Relaxed point defects in Hf7Pd8Sb4Sn4 (I-4m2)

Each is one defect in a periodic cell, named by the atoms that it adds and removes. Nearby atoms may have rearranged, and its site needn't be the most stable one. Unless it was free, the lattice is the bulk crystal's, which may come from another functional.

Sn in place of one Pd atom (Hf28Pd31Sb16Sn17, charge -3, atomic moments summing to 0.6 μB), loosely relaxed in r2SCAN+rVV10:
92
Lattice="-8.8756 -8.8756 0 8.8756 -8.8756 0 0 0 12.6121" pbc="T T T"
Hf 0.01 -13.257 0.005
Hf 4.437 -13.299 0.001
Hf -4.434 -8.886 0.006
Hf 4.447 -8.877 0.004
Sb -2.105 -6.757 0.007
Sb 6.663 -6.7 0.027
Sb 2.144 -15.583 0.095
Pd -2.228 -13.304 1.537
Pd 2.236 -4.472 1.533
Pd -2.217 -4.449 1.515
Pd 2.225 -13.282 1.563
Pd -6.579 -8.919 1.596
Pd -2.293 -8.91 1.62
Pd 2.306 -8.884 1.614
Pd 6.583 -8.89 1.61
Sn -0.007 -13.318 3.147
Sn 0.009 -8.9 3.063
Sn 4.448 -8.89 3.148
Hf -2.175 -6.679 3.116
Hf 2.243 -6.679 3.149
Sn 0.005 -4.478 3.118
Hf -2.223 -2.239 3.129
Sn 0.006 -0.026 3.067
Hf -2.22 -11.109 3.151
Hf 2.231 -11.095 3.164
Sn -4.45 -8.897 3.152
Hf -6.657 -6.672 3.156
Hf 6.671 -6.675 3.158
Sn 4.445 -4.468 3.207
Sn -4.421 -4.441 3.201
Hf 2.217 -2.245 3.159
Pd -4.402 -11.068 4.638
Pd -4.326 -6.729 4.601
Pd -0.007 -15.554 4.732
Pd -0.005 -11.092 4.747
Pd 4.452 -11.026 4.679
Pd 4.458 -6.757 4.682
Pd 0.029 -6.695 4.738
Pd -0.045 -2.283 4.68
Sb 2.405 -15.178 6.095
Sb 2.289 -2.404 6.239
Hf 0.021 -13.33 6.284
Sb -2.305 -11.144 6.285
Sb 2.274 -11.122 6.28
Hf -8.7 -8.939 6.262
Hf -4.768 -8.903 6.298
Hf -0.027 -8.887 6.302
Hf 4.482 -8.893 6.311
Sb -2.27 -6.633 6.273
Sb 2.294 -6.641 6.282
Sb 6.633 -6.638 6.304
Hf 0.018 -4.459 6.276
Sb -2.258 -2.293 6.294
Pd -2.291 -8.881 7.814
Pd 2.211 -8.889 7.847
Pd -2.156 -13.32 7.89
Pd 2.153 -13.217 7.926
Pd 6.719 -8.899 7.86
Pd -2.136 -4.474 7.883
Pd 2.149 -4.542 7.92
Sn -6.905 -8.394 8.268
Hf 2.202 -2.244 9.347
Sn -0.058 -13.264 9.44
Sn 4.501 -13.243 9.374
Hf -2.248 -11.106 9.413
Sn 4.458 -8.885 9.438
Hf -2.222 -6.668 9.438
Hf 2.22 -6.69 9.441
Hf 6.651 -6.653 9.446
Sn -0.008 -4.483 9.427
Sn 4.429 -4.449 9.364
Hf -2.2 -2.25 9.429
Hf 2.215 -11.082 9.486
Sn -4.408 -8.872 9.497
Sn -0.043 -8.883 9.47
Hf 2.243 -15.067 9.815
Sn 8.651 -8.89 9.88
Pd -4.458 -11.115 11.036
Pd -0.026 -11.134 10.983
Pd 0.014 -6.622 10.967
Pd 0.031 -2.386 11.006
Pd -0.078 -15.383 11.085
Pd 4.45 -11.079 11.079
Pd 4.426 -6.657 11.051
Pd -4.361 -6.637 11.117
Sb -2.192 -11.039 12.59
Sb 2.154 -11.021 12.606
Sb 2.157 -6.747 12.596
Hf 0.013 -4.493 12.599
Hf 4.433 -4.442 12.599
Sb -2.137 -2.172 12.599
Sb 2.17 -2.188 12.598

Sb in place of one Pd atom (Hf28Pd31Sb17Sn16, charge +1), loosely relaxed in r2SCAN+rVV10:
92
Lattice="-8.8756 -8.8756 0 8.8756 -8.8756 0 0 0 12.6121" pbc="T T T"
Sb -2.208 -15.528 0.007
Hf -4.426 -13.298 0.012
Hf 0.018 -13.291 0.019
Sb -6.666 -11.037 0.029
Sb -2.16 -11.012 0.004
Hf 4.465 -8.882 0.032
Sb -2.125 -6.732 -0.001
Sb 2.179 -6.723 0.01
Hf -4.36 -4.39 -0.001
Hf -4.551 -8.85 0.072
Sb 0.405 -17.321 0.769
Pd 2.251 -13.272 1.539
Pd -2.22 -13.294 1.56
Pd -2.339 -8.874 1.62
Pd 2.326 -8.873 1.635
Pd 6.656 -8.88 1.648
Pd -2.195 -4.449 1.557
Pd 2.234 -4.441 1.558
Sn -4.588 -8.885 3.04
Hf -6.747 -6.812 2.967
Hf -6.666 -11.002 3.08
Sn -0.009 -8.885 3.055
Hf -2.237 -6.679 3.149
Hf -2.207 -15.495 3.184
Sn -4.451 -13.296 3.231
Sn 0.026 -13.329 3.154
Hf -2.231 -11.077 3.152
Hf 2.241 -11.091 3.156
Sn 4.47 -8.884 3.166
Hf 2.234 -6.666 3.162
Sn -4.451 -4.469 3.22
Sn 0.02 -4.454 3.168
Hf -2.22 -2.281 3.193
Sn -0.058 -0.075 3.44
Pd -4.474 -6.779 4.63
Pd 0.002 -11.1 4.75
Pd -4.459 -10.996 4.655
Pd 4.446 -11.032 4.691
Pd 4.46 -6.734 4.684
Pd 0.003 -15.529 4.806
Pd 0.003 -6.691 4.757
Pd 0.007 -2.301 4.847
Sb -2.278 -15.467 6.333
Hf 0.017 -13.313 6.329
Sb -6.574 -11.169 6.317
Sb -2.295 -11.173 6.288
Sb 2.285 -11.158 6.304
Hf -4.44 -8.879 6.273
Hf 0.01 -8.894 6.294
Hf 4.459 -8.884 6.306
Sb -6.584 -6.604 6.287
Sb -2.307 -6.607 6.271
Sb 2.295 -6.613 6.304
Hf 0.025 -4.491 6.34
Sb -2.284 -2.3 6.338
Hf -8.854 -8.884 6.412
Pd -2.198 -8.893 7.82
Pd 2.225 -8.884 7.842
Pd -2.117 -13.311 7.944
Pd 2.158 -13.316 7.923
Pd -6.635 -8.881 7.874
Pd 6.674 -8.873 7.88
Pd -2.114 -4.463 7.917
Pd 2.172 -4.453 7.934
Sn -4.415 -13.314 9.403
Hf -6.597 -6.652 9.443
Hf -2.154 -6.673 9.427
Sn -4.403 -4.42 9.362
Hf -2.181 -15.528 9.474
Sn 0.029 -13.327 9.475
Hf -6.631 -11.11 9.47
Hf -2.197 -11.096 9.463
Hf 2.237 -11.102 9.461
Sn -8.848 -8.889 9.545
Sn -4.402 -8.876 9.459
Sn 0.019 -8.893 9.514
Sn 4.445 -8.874 9.46
Hf 2.24 -6.666 9.462
Sn 0.023 -4.456 9.462
Hf -2.191 -2.239 9.462
Pd 0.058 -15.475 11.046
Pd 0.012 -11.181 11.003
Pd -4.309 -6.628 11.001
Pd 0.036 -6.601 10.994
Pd 0.028 -2.323 10.999
Pd -4.415 -11.086 11.073
Pd 4.46 -11.082 11.068
Pd 4.451 -6.657 11.077
Sb -6.465 -6.53 12.528
Sb 2.176 -11.01 12.608
Hf 0.024 -4.461 12.61
Sb -2.149 -2.19 12.61

Sb in place of one Pd atom (Hf28Pd31Sb17Sn16, charge -1), loosely relaxed in r2SCAN+rVV10:
92
Lattice="-8.8756 -8.8756 0 8.8756 -8.8756 0 0 0 12.6121" pbc="T T T"
Hf -4.412 -13.324 0.014
Hf 0.01 -13.275 0.028
Sb -2.182 -11.009 0.013
Hf 4.467 -8.872 0.028
Sb 2.172 -6.755 0.002
Sb -2.15 -6.737 0.003
Sb 6.689 -6.7 0.017
Hf 0.029 -4.477 0.009
Hf -4.333 -4.358 0.006
Sb -2.128 -2.149 0.002
Hf -4.725 -8.81 0.123
Sb 2.208 -2.284 0.059
Sb -8.035 -8.488 0.699
Pd -2.213 -13.316 1.565
Pd 2.245 -13.18 1.574
Pd -2.361 -8.875 1.631
Pd 2.303 -8.872 1.649
Pd 2.241 -4.53 1.584
Pd -2.178 -4.432 1.564
Pd 6.611 -8.888 1.661
Hf -6.705 -6.821 2.903
Hf -2.243 -11.085 3.14
Hf -6.671 -11.016 3.054
Sn -4.583 -8.885 3.056
Sn -0.034 -8.886 3.058
Hf -2.251 -6.674 3.135
Hf -2.217 -15.524 3.177
Sn 0.027 -13.33 3.156
Hf 2.231 -11.066 3.18
Sn 4.454 -8.884 3.169
Hf 2.23 -6.69 3.185
Sn -4.447 -4.457 3.22
Sn 0.024 -4.464 3.177
Sn 4.432 -4.442 3.233
Hf -2.218 -2.261 3.19
Sn -0.064 -0.087 3.338
Pd -4.46 -6.772 4.64
Pd -4.462 -11.007 4.657
Pd 4.448 -11.028 4.708
Pd 4.457 -6.741 4.709
Pd 0.019 -15.542 4.773
Pd -0.013 -11.099 4.76
Pd -0.011 -6.699 4.77
Pd 0.013 -2.295 4.838
Sb -2.26 -15.475 6.326
Hf 0.014 -13.327 6.318
Sb -2.304 -11.177 6.293
Sb 2.277 -11.157 6.31
Hf -4.452 -8.881 6.273
Hf -0.004 -8.897 6.302
Hf 4.459 -8.886 6.314
Sb -6.582 -6.601 6.276
Sb -2.312 -6.608 6.278
Sb 2.285 -6.619 6.316
Hf 0.025 -4.486 6.338
Sb -2.273 -2.295 6.335
Sb 2.295 -2.294 6.316
Hf -8.849 -8.884 6.368
Pd -2.215 -8.897 7.828
Pd 2.217 -8.887 7.848
Pd -2.12 -13.316 7.944
Pd 2.149 -13.314 7.921
Pd -6.644 -8.881 7.869
Pd 6.683 -8.871 7.874
Pd -2.112 -4.457 7.914
Pd 2.169 -4.455 7.939
Sn -4.42 -13.312 9.409
Hf -6.6 -6.652 9.435
Hf -2.164 -6.669 9.427
Sn -4.405 -4.41 9.351
Hf -2.178 -15.532 9.49
Sn 0.022 -13.322 9.479
Hf -6.636 -11.109 9.476
Hf -2.22 -11.1 9.48
Hf 2.233 -11.102 9.472
Sn -8.848 -8.889 9.541
Sn -4.419 -8.877 9.477
Sn 0.007 -8.893 9.511
Sn 4.447 -8.871 9.456
Hf 2.232 -6.667 9.471
Sn 0.02 -4.459 9.467
Hf -2.186 -2.231 9.47
Pd 0.059 -15.473 11.049
Pd -0.003 -11.169 10.997
Pd -4.304 -6.618 10.974
Pd 0.018 -6.61 10.992
Pd 0.032 -2.331 11
Pd -4.437 -11.084 11.086
Pd 4.464 -11.076 11.06
Pd 4.452 -6.652 11.063
Sb 2.435 -15.196 12.479
Sb 2.165 -10.976 12.602

Sb in place of one Pd atom (Hf28Pd31Sb17Sn16, charge -3), relaxed in r2SCAN+rVV10:
92
Lattice="-8.8756 -8.8756 0 8.8756 -8.8756 0 0 0 12.6121" pbc="T T T"
Sb -2.139 -15.598 0.004
Hf -4.378 -13.352 0.009
Hf 0.021 -13.281 0.006
Sb -2.168 -11.016 0.004
Sb 2.171 -10.999 -0.001
Hf 4.461 -8.875 0.028
Sb 2.171 -6.752 -0.001
Sb -2.168 -6.734 0.003
Hf 0.021 -4.469 0.006
Hf -4.378 -4.399 0.009
Sb -2.139 -2.152 0.003
Hf -4.798 -8.875 0.205
Sb -7.887 -8.875 0.915
Pd -2.189 -13.325 1.553
Pd 2.242 -13.224 1.572
Pd -2.335 -8.875 1.622
Pd 2.297 -8.875 1.638
Pd 2.242 -4.526 1.572
Pd -2.189 -4.426 1.553
Pd 6.563 -8.875 1.658
Hf -6.695 -10.811 2.921
Hf -6.695 -6.939 2.921
Hf -2.245 -11.091 3.133
Sn -4.505 -8.875 3.131
Sn -0.029 -8.875 3.055
Hf -2.245 -6.659 3.132
Hf -2.226 -15.5 3.183
Sn -4.451 -13.288 3.219
Sn 0.038 -13.334 3.161
Hf 2.228 -11.082 3.168
Sn 4.431 -8.875 3.179
Hf 2.228 -6.669 3.168
Sn -4.451 -4.462 3.219
Sn 0.038 -4.417 3.161
Hf -2.226 -2.251 3.183
Sn 8.685 -8.875 3.443
Pd -4.44 -11.014 4.677
Pd 4.44 -11.029 4.705
Pd -4.44 -6.737 4.677
Pd 4.44 -6.722 4.705
Pd -0.004 -15.479 4.832
Pd -0.009 -11.078 4.754
Pd -0.008 -6.673 4.754
Pd -0.005 -2.272 4.832
Sb -2.284 -15.456 6.333
Hf 0.017 -13.292 6.325
Sb -2.301 -11.161 6.286
Sb -6.586 -11.15 6.286
Sb 2.278 -11.144 6.308
Hf -4.462 -8.875 6.279
Hf -0.005 -8.875 6.292
Hf 4.463 -8.875 6.308
Sb -6.586 -6.601 6.286
Sb -2.301 -6.59 6.285
Sb 2.278 -6.606 6.308
Hf 0.017 -4.459 6.325
Sb -2.284 -2.295 6.333
Hf -8.843 -8.876 6.388
Pd -2.211 -8.876 7.824
Pd 2.218 -8.875 7.84
Pd -2.118 -13.302 7.927
Pd 2.164 -13.308 7.921
Pd -6.639 -8.875 7.893
Pd 6.678 -8.876 7.872
Pd -2.118 -4.45 7.926
Pd 2.164 -4.443 7.921
Sn -4.409 -13.33 9.374
Hf -2.187 -6.663 9.45
Sn -4.409 -4.421 9.374
Hf -2.185 -15.527 9.476
Sn 0.021 -13.292 9.46
Hf -6.615 -11.106 9.456
Hf -2.188 -11.088 9.45
Hf 2.238 -11.096 9.466
Sn -4.413 -8.875 9.498
Sn 0.014 -8.875 9.504
Sn 4.444 -8.876 9.456
Hf 2.239 -6.655 9.466
Hf -6.615 -6.645 9.456
Sn 0.021 -4.458 9.459
Hf -2.185 -2.224 9.476
Sn -8.852 -8.875 9.568
Pd 0.025 -15.422 10.984
Pd -4.35 -11.124 11.013
Pd 0.016 -11.148 10.993
Pd -4.35 -6.627 11.013
Pd 0.016 -6.602 10.993
Pd 0.026 -2.328 10.984
Pd 4.458 -11.088 11.067
Pd 4.458 -6.662 11.067
Sb 2.32 -15.33 12.515
Sb 2.32 -2.421 12.515

Sb in place of one Pd atom (Hf28Pd31Sb17Sn16, charge -2, atomic moments summing to 0.6 μB), loosely relaxed in r2SCAN+rVV10:
92
Lattice="-8.8756 -8.8756 0 8.8756 -8.8756 0 0 0 12.6121" pbc="T T T"
Sb -2.143 -15.593 -0.001
Hf -4.379 -13.351 0.005
Hf 0.018 -13.279 0.004
Sb -2.166 -11.013 0
Hf 4.467 -8.875 0.023
Sb -2.166 -6.737 0
Hf 0.018 -4.472 0.005
Hf -4.379 -4.399 0.004
Hf -4.758 -8.875 0.186
Sb -7.973 -8.875 0.994
Pd -2.196 -13.319 1.555
Pd 2.238 -13.233 1.571
Pd -2.342 -8.875 1.612
Pd 2.305 -8.875 1.636
Pd 6.578 -8.875 1.649
Pd 2.238 -4.517 1.571
Pd -2.196 -4.432 1.555
Hf -6.701 -10.838 2.932
Hf -6.701 -6.913 2.932
Sn -0.027 -8.875 3.047
Hf -2.241 -11.089 3.134
Sn -4.506 -8.875 3.116
Hf -2.241 -6.661 3.134
Hf -2.233 -15.491 3.182
Sn -4.459 -13.284 3.219
Sn 0.035 -13.333 3.16
Hf 2.228 -11.081 3.164
Sn 4.441 -8.875 3.172
Hf 2.228 -6.67 3.165
Sn -4.459 -4.466 3.219
Sn 0.035 -4.418 3.16
Hf -2.234 -2.26 3.182
Sn 8.648 -8.875 3.486
Pd -4.45 -11.005 4.666
Pd 4.442 -11.028 4.699
Pd -4.45 -6.745 4.666
Pd 4.442 -6.723 4.699
Pd 0.007 -15.477 4.834
Pd -0.008 -11.078 4.751
Pd -0.008 -6.673 4.751
Pd 0.007 -2.274 4.834
Sb -2.278 -15.458 6.334
Hf 0.021 -13.288 6.327
Sb -6.581 -11.155 6.29
Sb -2.303 -11.162 6.282
Sb 2.28 -11.143 6.305
Hf -4.454 -8.875 6.28
Hf -0.003 -8.875 6.288
Hf 4.463 -8.875 6.306
Sb -6.581 -6.596 6.29
Sb -2.304 -6.589 6.282
Sb 2.28 -6.607 6.305
Hf 0.021 -4.463 6.327
Sb -2.279 -2.293 6.333
Hf -8.842 -8.876 6.406
Pd -2.209 -8.875 7.82
Pd 2.219 -8.876 7.837
Pd -2.116 -13.303 7.927
Pd 2.166 -13.304 7.921
Pd -6.637 -8.876 7.889
Pd 6.678 -8.876 7.876
Pd -2.115 -4.448 7.927
Pd 2.166 -4.447 7.921
Sn -4.407 -13.328 9.373
Hf -2.184 -11.087 9.445
Hf -2.184 -6.664 9.445
Sn -4.407 -4.423 9.372
Hf -2.183 -15.527 9.478
Sn 0.025 -13.299 9.46
Hf -6.613 -11.109 9.454
Hf 2.238 -11.095 9.464
Sn -4.409 -8.875 9.491
Sn 0.014 -8.875 9.503
Sn 4.443 -8.875 9.455
Hf 2.237 -6.656 9.464
Hf -6.613 -6.642 9.453
Sn 0.025 -4.452 9.46
Hf -2.183 -2.224 9.477
Sn -8.848 -8.875 9.571
Pd 0.036 -15.429 10.995
Pd 0.015 -11.152 10.991
Pd -4.348 -11.118 11.015
Pd -4.348 -6.632 11.015
Pd 0.015 -6.598 10.991
Pd 0.036 -2.322 10.995
Pd 4.456 -11.09 11.064
Pd 4.456 -6.661 11.064
Sb 2.326 -15.338 12.521
Sb 2.326 -2.412 12.521
Sb 2.171 -11.002 12.609
Sb 2.171 -6.749 12.609
Sb -2.143 -2.158 12.611

Sb in place of one Sn atom (Hf56Pd64Sb33Sn31, charge +1), relaxed in r2SCAN+rVV10:
184
Lattice="-17.7512 0 0 0 -17.7512 0 -8.8756 -8.8756 12.6121" pbc="T T T"
Hf -13.322 -17.749 0.017
Hf -4.427 -17.749 0.017
Sb -11.034 -15.596 0.001
Sb -6.718 -15.597 0.001
Hf -13.307 -13.308 0
Hf -4.44 -13.309 0
Sb -15.594 -11.029 -0.001
Sb -11.033 -11.032 0.002
Sb -6.72 -11.031 0.001
Sb -2.158 -11.03 -0.001
Hf -13.311 -8.874 0.012
Hf -4.438 -8.874 0.012
Sb -15.594 -6.721 0.001
Sb -11.033 -6.719 0.003
Sb -6.72 -6.72 0.003
Sb -2.158 -6.72 0.001
Hf -13.307 -4.439 0
Hf -4.44 -4.439 0
Sb -11.034 -2.155 0
Sb -6.718 -2.154 0
Pd -15.521 -13.308 1.541
Pd -11.101 -13.312 1.539
Pd -6.65 -13.312 1.54
Pd -2.229 -13.309 1.539
Pd -15.521 -4.438 1.543
Pd -11.101 -4.436 1.54
Pd -6.65 -4.436 1.54
Pd -2.229 -4.439 1.541
Pd -15.469 -17.75 1.632
Pd -11.181 -17.751 1.625
Pd -6.57 -17.751 1.626
Pd -2.282 -17.75 1.631
Pd -15.453 -8.875 1.624
Pd -11.173 -8.876 1.622
Pd -6.579 -8.875 1.623
Pd -2.299 -8.875 1.623
Sb -17.752 -17.75 3.097
Sn -8.876 -17.75 3.081
Sn -17.752 -13.312 3.148
Sn -17.752 -8.875 3.084
Sn -8.877 -8.875 3.086
Sn -17.752 -4.441 3.149
Hf -11.092 -19.967 3.153
Hf -6.657 -19.968 3.153
Sn -13.315 -17.752 3.159
Sn -4.437 -17.752 3.159
Hf -15.504 -15.508 3.15
Hf -11.091 -15.531 3.152
Hf -6.658 -15.53 3.152
Hf -2.243 -15.509 3.151
Sn -13.306 -13.307 3.222
Sn -8.877 -13.312 3.155
Sn -4.444 -13.307 3.222
Hf -15.525 -11.086 3.156
Hf -11.094 -11.087 3.156
Hf -6.655 -11.088 3.155
Hf -2.223 -11.086 3.156
Sn -13.312 -8.877 3.154
Sn -4.44 -8.877 3.154
Hf -15.526 -6.661 3.155
Hf -11.094 -6.661 3.155
Hf -6.656 -6.659 3.154
Hf -2.223 -6.662 3.156
Sn -13.305 -4.447 3.224
Sn -8.877 -4.441 3.155
Sn -4.445 -4.447 3.223
Hf -15.503 -2.238 3.151
Hf -2.244 -2.238 3.152
Pd -13.31 -19.895 4.685
Pd -4.442 -19.895 4.684
Pd -13.31 -15.608 4.683
Pd -4.441 -15.608 4.682
Pd -13.313 -11.017 4.687
Pd -4.439 -11.017 4.687
Pd -13.313 -6.737 4.686
Pd -4.438 -6.737 4.686
Pd -8.875 -19.961 4.765
Pd -17.749 -19.946 4.752
Pd -17.75 -15.555 4.752
Pd -8.875 -15.541 4.766
Pd -17.75 -11.09 4.765
Pd -8.875 -11.086 4.767
Pd -17.751 -6.661 4.767
Pd -8.875 -6.666 4.769
Hf -17.75 -22.179 6.311
Hf -8.875 -22.188 6.317
Sb -20.035 -20.029 6.304
Sb -15.468 -20.029 6.306
Sb -11.155 -20.033 6.308
Sb -6.599 -20.032 6.308
Hf -13.305 -17.75 6.298
Hf -4.442 -17.75 6.297
Hf -17.749 -17.749 6.332
Hf -8.874 -17.749 6.308
Sb -20.034 -15.473 6.302
Sb -15.469 -15.473 6.304
Sb -11.154 -15.47 6.307
Sb -6.598 -15.47 6.306
Hf -17.75 -13.319 6.31
Hf -8.875 -13.31 6.317
Sb -20.032 -11.158 6.307
Sb -15.472 -11.156 6.307
Sb -11.156 -11.157 6.307
Sb -6.596 -11.156 6.307
Hf -17.75 -8.874 6.306
Hf -13.31 -8.876 6.295
Hf -8.874 -8.875 6.308
Hf -4.437 -8.876 6.295
Sb -20.031 -6.594 6.306
Sb -15.472 -6.595 6.306
Sb -11.156 -6.595 6.307
Sb -6.596 -6.596 6.306
Pd -19.961 -17.749 7.848
Pd -15.541 -17.749 7.847
Pd -11.087 -17.75 7.847
Pd -6.664 -17.749 7.844
Pd -19.964 -8.874 7.846
Pd -15.539 -8.874 7.844
Pd -11.087 -8.874 7.847
Pd -6.663 -8.875 7.845
Pd -19.89 -22.185 7.925
Pd -15.614 -22.185 7.924
Pd -11.016 -22.189 7.93
Pd -6.736 -22.188 7.928
Pd -19.89 -13.317 7.924
Pd -15.614 -13.316 7.924
Pd -11.016 -13.314 7.93
Pd -6.736 -13.313 7.928
Sn -22.19 -22.188 9.389
Sn -13.314 -22.189 9.39
Sn -22.19 -13.312 9.39
Sn -13.314 -13.312 9.39
Hf -19.966 -24.402 9.459
Hf -15.534 -24.402 9.459
Hf -11.088 -24.404 9.457
Hf -6.66 -24.404 9.457
Sn -17.752 -22.191 9.459
Sn -8.876 -22.19 9.462
Hf -19.967 -19.972 9.464
Hf -15.534 -19.973 9.464
Hf -11.091 -19.97 9.46
Hf -6.658 -19.97 9.459
Sn -22.191 -17.752 9.461
Sn -17.751 -17.752 9.538
Sn -13.313 -17.752 9.462
Sn -8.875 -17.752 9.527
Hf -19.966 -15.526 9.465
Hf -15.534 -15.525 9.466
Hf -11.09 -15.528 9.461
Hf -6.659 -15.527 9.461
Sn -17.752 -13.315 9.459
Sn -8.876 -13.315 9.461
Hf -19.967 -11.096 9.458
Hf -15.533 -11.096 9.458
Hf -11.09 -11.094 9.456
Hf -6.659 -11.095 9.456
Sn -22.19 -8.877 9.46
Sn -17.751 -8.877 9.526
Sn -13.314 -8.877 9.46
Sn -8.875 -8.877 9.526
Pd -17.752 -24.331 10.991
Pd -8.875 -24.333 10.995
Pd -17.751 -20.05 10.991
Pd -8.875 -20.047 10.99
Pd -17.752 -15.454 10.993
Pd -8.876 -15.456 10.991
Pd -17.751 -11.173 10.99
Pd -8.875 -11.172 10.995
Pd -22.19 -24.401 11.075
Pd -13.311 -24.401 11.074
Pd -22.188 -19.978 11.073
Pd -13.314 -19.979 11.074
Pd -22.188 -15.524 11.073
Pd -13.313 -15.524 11.073
Pd -22.19 -11.101 11.076
Pd -13.311 -11.101 11.076
Sb -24.468 -24.464 12.611
Sb -11.035 -24.463 12.61
Hf -17.749 -22.189 12.602
Hf -8.873 -22.183 12.598
Hf -17.749 -13.313 12.602
Hf -8.873 -13.318 12.599
Sb -24.468 -11.038 12.61
Sb -11.034 -11.039 12.61
